Relaxed structures: NaAg3HfS4

One point defect at a time was put into NaAg3HfS4: Ag-on-S antisite; Hf vacancy. The perfect cell has 36 atoms. Its lattice was held, and the atoms relaxed.

A neutral Ag-on-S antisite in NaAg3HfS4 (P-43m), 36-atom cell, spin-polarized, relaxed in r2SCAN:
{"group": "R3m", "cell": {"a": 17.274, "c": 10.578}, "sites": [["Ag", "3a", 0, 0, 0.2354], ["Ag", "9b", 0.0856, 0.1713, 0.6657], ["Ag", "9b", 0.1652, 0.0826, 0.3417], ["Ag", "18c", 0.0015, 0.2515, 0.0058], ["Hf", "3a", 0, 0, 0.504], ["Hf", "9b", 0.1676, 0.3352, 0.8367], ["Na", "3a", 0, 0, 0.8682], ["Na", "9b", 0.0021, 0.5011, 0.0049], ["S", "9b", 0.0915, 0.1831, 0.9123], ["S", "9b", 0.1513, 0.0757, 0.5861], ["S", "9b", 0.1683, 0.3365, 0.6085], ["S", "18c", 0.0915, 0.4105, 0.915]]}

A neutral Ag-on-S antisite in NaAg3HfS4 (P-43m), 36-atom cell, spin-polarized, relaxed in PBEsol:
{"group": "R3m", "cell": {"a": 17.03, "c": 10.429}, "sites": [["Ag", "3a", 0, 0, 0.2353], ["Ag", "9b", 0.0848, 0.1697, 0.668], ["Ag", "9b", 0.1679, 0.084, 0.3418], ["Ag", "18c", 0.0008, 0.2514, 0.0049], ["Hf", "3a", 0, 0, 0.5027], ["Hf", "9b", 0.1673, 0.3346, 0.8366], ["Na", "3a", 0, 0, 0.8672], ["Na", "9b", 0.0021, 0.5011, 0.0046], ["S", "9b", 0.0908, 0.1816, 0.9151], ["S", "9b", 0.1525, 0.0763, 0.5857], ["S", "9b", 0.1675, 0.3351, 0.6064], ["S", "18c", 0.0904, 0.4108, 0.9151]]}

A neutral Hf vacancy in NaAg3HfS4 (P-43m), 36-atom cell, spin-polarized, relaxed in r2SCAN:
{"group": "I-43m", "cell": {"a": 12.214}, "sites": [["Ag", "12d", 0, 0.25, 0.5], ["Ag", "12e", 0, 0, 0.2295], ["Hf", "6b", 0, 0, 0.5], ["Na", "8c", 0.2489, 0.2489, 0.7511], ["S", "8c", 0.1167, 0.1167, 0.1167], ["S", "24g", 0.1121, 0.1121, 0.6169]]}

A neutral Hf vacancy in NaAg3HfS4 (P-43m), 36-atom cell, spin-polarized, relaxed in PBEsol (doubtful):
{"group": "I-43m", "cell": {"a": 12.042}, "sites": [["Ag", "12d", 0, 0.25, 0.5], ["Ag", "12e", 0, 0, 0.2322], ["Hf", "6b", 0, 0, 0.5], ["Na", "8c", 0.2489, 0.2489, 0.2489], ["S", "8c", 0.1157, 0.1157, 0.1157], ["S", "24g", 0.1132, 0.1132, 0.6181]]}
